Relaxed structures: PtIn2 with Au on 2 of 7 Pt sites and Sn on 1 of 14 In sites

The cell and atoms relaxed within their starting symmetry. The learned potential PET-MAD chose the sites of any additives.

The crystal (Au2In13Pt5Sn), relaxed in r2SCAN:
21
Lattice="7.8943 0.0026 0.0085 -1.3131 7.7792 0.0121 -1.308 -1.5431 7.6328" pbc="T T T"
In 6.56 2.476 0.334
In 3.901 7.365 0.854
Pt 3.93 2.046 1.108
Sn 2.643 4.454 1.395
In 1.329 1.556 1.945
Pt 0.047 4.008 2.179
In -1.302 6.418 2.5
In 5.305 3.578 2.981
Pt 3.937 5.988 3.26
In 3.921 0.642 3.516
In 1.302 5.562 4.133
Pt 1.316 0.221 4.37
In 0.071 2.694 4.629
In 6.596 -0.238 5.114
Au 5.275 2.23 5.457
In 3.89 4.691 5.705
In 2.599 1.768 6.274
Pt 1.326 4.218 6.598
In 1.372 -1.084 6.816
In -1.277 3.789 7.379
Au 6.575 -1.536 7.629
